Relaxed surfaces of Ca2CuSi3Al2 (P3m1)

Miller indices refer to the conventional cell with roughly a = 4.1 Å, c = 11.1 Å. A slab's termination, or an adsorbate's site, needn't be the most stable one. Unless it was free, the lattice is the bulk crystal's, which may come from another functional.

A (01-12) slab (8 Al, 8 Ca, 4 Cu and 12 Si atoms), relaxed in PBEsol with the first 14 atoms held:
32
Lattice="4.0785 0 0 0 13.2663 0 0 0 25.9517" pbc="T T F"
Cu 2.039 0.633 10.975
Si 2.039 9.313 11.078
Ca 0 11.56 11.055
Ca 2.039 3.594 11.894
Si 0 5.822 11.883
Si 0 1.266 11.968
Al 2.039 7.113 12.462
Al 2.039 9.902 13.489
Ca 2.039 0.175 14.045
Cu 0 2.514 13.965
Si 0 11.194 14.068
Ca 0 5.475 14.884
Si 2.039 7.703 14.873
Si 2.039 3.146 14.958
Al 2.039 6.233 7.767
Si 0 7.552 7.948
Ca 2.039 9.704 8.215
Cu 0 12.153 8.16
Si 2.039 4.001 8.661
Ca 0 1.809 8.918
Si 2.039 12.689 8.958
Al 0 5.209 9.488
Al 0 7.991 10.462
Al 0 9.023 15.497
Al 0 11.812 16.471
Ca 0 1.974 17.025
Cu 2.039 4.287 17.025
Si 2.039 13.046 17.28
Si 0 4.938 17.77
Ca 2.039 7.301 17.797
Si 0 9.5 17.993
Al 2.039 10.817 18.187

A (0001) slab (2 Al, 2 Ca, 1 Cu and 3 Si atoms), relaxed in PBEsol with the first 2 atoms held:
8
Lattice="4.0785 0 0 -2.0392 3.5321 0 0 0 24.4346" pbc="T T F"
Si 2.039 1.177 12.239
Cu 0 2.355 12.232
Al 0 2.355 7.688
Si 2.039 1.177 8.108
Ca 0 0 10.203
Ca 0 0 14.272
Si 0 2.355 16.316
Al 2.039 1.177 16.739

A (01-11) slab (8 Al, 8 Ca, 4 Cu and 12 Si atoms), relaxed in PBEsol with the first 13 atoms held:
32
Lattice="4.0785 0 0 -2.0392 11.7715 0 0 0 28.2123" pbc="T T F"
Si 2.039 1.78 12
Al 2.039 8.687 12.296
Ca 0 4.051 12.52
Si 2.039 6.208 13.076
Si 0 9.789 13.184
Ca 0 0.197 13.732
Al 0 7.309 13.964
Cu 2.039 2.479 14.249
Si 0 2.839 15.37
Al 0 9.747 15.665
Ca 2.039 5.11 15.89
Si 0 7.268 16.445
Si 2.039 10.849 16.553
Cu 2.039 0.42 7.763
Si 0 0.667 8.715
Ca 2.039 2.996 9.19
Al 0 7.564 9.191
Si 0 5.173 9.504
Si 2.039 8.76 9.744
Ca 0 10.85 10.42
Al 2.039 6.153 10.604
Cu 0 1.407 10.893
Ca 2.039 1.212 17.103
Al 2.039 8.38 17.376
Cu 0 3.549 17.601
Si 2.039 3.89 18.704
Al 2.039 10.844 19.045
Ca 0 6.172 19.175
Si 2.039 8.249 19.917
Si 2.039 0.073 20.162
Ca 0 2.21 20.196
Al 0 9.454 20.458

A (01-13) slab (10 Al, 10 Ca, 5 Cu and 15 Si atoms), relaxed in PBEsol with the first 16 atoms held:
40
Lattice="4.0785 0 0 -2.0392 15.4393 0 0 0 28.0442" pbc="T T F"
Si 0 6.08 11.862
Cu 2.039 0.813 11.976
Al 2.039 7.458 12.18
Ca 2.039 3.896 12.304
Ca 2.039 13.973 12.508
Al 2.039 10.394 12.648
Si 0 1.626 12.828
Si 0 11.773 12.965
Si 2.039 8.504 14.431
Cu 0 3.237 14.545
Al 0 9.882 14.749
Ca 0 6.32 14.873
Ca 2.039 0.958 15.077
Al 0 12.818 15.217
Si 2.039 4.05 15.396
Si 2.039 14.197 15.534
Al 2.039 5.572 7.788
Si 0 6.868 7.776
Si 2.039 3.552 9.15
Cu 2.039 13.912 9.591
Ca 0 1.476 9.722
Al 0 4.964 9.653
Al 0 7.934 10.01
Ca 0 11.484 10.067
Si 0 14.603 10.259
Si 2.039 9.348 10.351
Si 0 10.965 17.001
Cu 2.039 5.64 17.112
Ca 2.039 8.766 17.362
Al 2.039 12.363 17.364
Ca 0 3.338 17.549
Al 2.039 15.335 17.763
Si 0 6.423 18.011
Si 2.039 1.276 18.35
Al 0 14.679 19.637
Cu 0 8.102 19.731
Si 2.039 13.358 19.701
Ca 0 11.182 19.956
Ca 2.039 6.024 20.056
Si 2.039 8.936 20.334
